Relaxed crystal structures

SrCr2O4 (Pmmn), relaxed in HSE06:
{"group": "Pmmn", "origin": 2, "cell": {"a": 5.868, "b": 11.622, "c": 5.118}, "sites": [["Sr", "2a", 0.25, 0.25, 0.1379], ["Sr", "2b", 0.25, 0.75, 0.455], ["Cr", "4c", 0, 0, 0], ["Cr", "4e", 0.25, 0.0068, 0.5036], ["O", "4e", 0.25, 0.0909, 0.8354], ["O", "4e", 0.25, 0.5844, 0.1738], ["O", "8g", 0.0027, 0.5935, 0.6661]]}

Cs4Fe2O5 (C2/c), relaxed in HSE06:
{"group": "C2/c", "cell": {"a": 7.49, "b": 18.197, "c": 7.709, "beta": 107.27}, "sites": [["Cs", "4e", 0, 0.0168, 0.25], ["Cs", "4e", 0, 0.4677, 0.25], ["Cs", "8f", 0.1538, 0.3212, 0.6138], ["Fe", "8f", 0.1483, 0.1592, 0.8998], ["O", "4c", 0.25, 0.25, 0], ["O", "8f", 0.1188, 0.1544, 0.6426], ["O", "8f", 0.2248, 0.418, 0.9719]]}

Fe11Ti5O24 (P1), relaxed in HSE06:
{"group": "P1", "cell": {"a": 7.43, "b": 7.575, "c": 8.765, "alpha": 66.34, "beta": 66.38, "gamma": 84.92}, "sites": [["Fe", "1a", 0, 0, 0], ["Fe", "1a", 0.0016, 0.5022, 0.9983], ["Fe", "1a", 0.0604, 0.0642, 0.2859], ["Fe", "1a", 0.2534, 0.7429, 0.4965], ["Fe", "1a", 0.3121, 0.8117, 0.7885], ["Fe", "1a", 0.5069, 0.4985, -0.0095], ["Fe", "1a", 0.4954, 0.9953, -0.0035], ["Fe", "1a", 0.5618, 0.5756, 0.2895], ["Fe", "1a", 0.7525, 0.2437, 0.4971], ["Fe", "1a", 0.7491, 0.7455, 0.5011], ["Fe", "1a", 0.8042, 0.3243, 0.7929], ["Ti", "1a", 0.0587, 0.5644, 0.2879], ["Ti", "1a", 0.2493, 0.2501, 0.4962], ["Ti", "1a", 0.3102, 0.31, 0.7915], ["Ti", "1a", 0.5622, 0.0651, 0.2866], ["Ti", "1a", 0.814, 0.8139, 0.7879], ["O", "1a", -0.0016, 0.8046, 0.8823], ["O", "1a", 0.071, 0.2548, 0.3908], ["O", "1a", 0.0832, 0.2402, 0.7257], ["O", "1a", 0.0838, 0.2423, 0.0465], ["O", "1a", 0.2164, 0.579, 0.0607], ["O", "1a", 0.2365, 0.5618, 0.7424], ["O", "1a", 0.2523, 0.5474, 0.3798], ["O", "1a", 0.3038, 0.0193, 0.8939], ["O", "1a", 0.3354, 1.0071, 0.5302], ["O", "1a", 0.331, 0.9832, 0.2388], ["O", "1a", 0.4645, 0.3374, 0.5489], ["O", "1a", 0.4899, 0.3174, 0.2419], ["O", "1a", 0.502, 0.3053, 0.8776], ["O", "1a", 0.5681, 0.7602, 0.3873], ["O", "1a", 0.5872, 0.7299, 0.7435], ["O", "1a", 0.5829, 0.7385, 0.048], ["O", "1a", 0.7237, 0.0904, 0.0477], ["O", "1a", 0.7359, 0.0637, 0.7448], ["O", "1a", 0.7507, 0.0532, 0.378], ["O", "1a", 0.8201, 0.5087, 0.8885], ["O", "1a", 0.8327, 0.4869, 0.5482], ["O", "1a", 0.8283, 0.485, 0.2441], ["O", "1a", 0.9714, 0.8411, 0.5511], ["O", "1a", 0.9916, 0.8139, 0.2522]]}

Cs3FeO3 (P21/c), relaxed in HSE06:
{"group": "P2_1/c", "cell": {"a": 7.373, "b": 12.196, "c": 7.856, "beta": 106.38}, "sites": [["Cs", "4e", 0.0377, 0.2531, 0.3709], ["Cs", "4e", 0.3333, 0.006, 0.6308], ["Cs", "4e", 0.4394, 0.7085, 0.503], ["Fe", "4e", 0.1616, 0.0115, 0.1384], ["O", "4e", 0.1076, 0.5314, 0.3889], ["O", "4e", 0.2698, 0.6037, 0.7876], ["O", "4e", 0.3007, 0.1392, 0.2023]]}
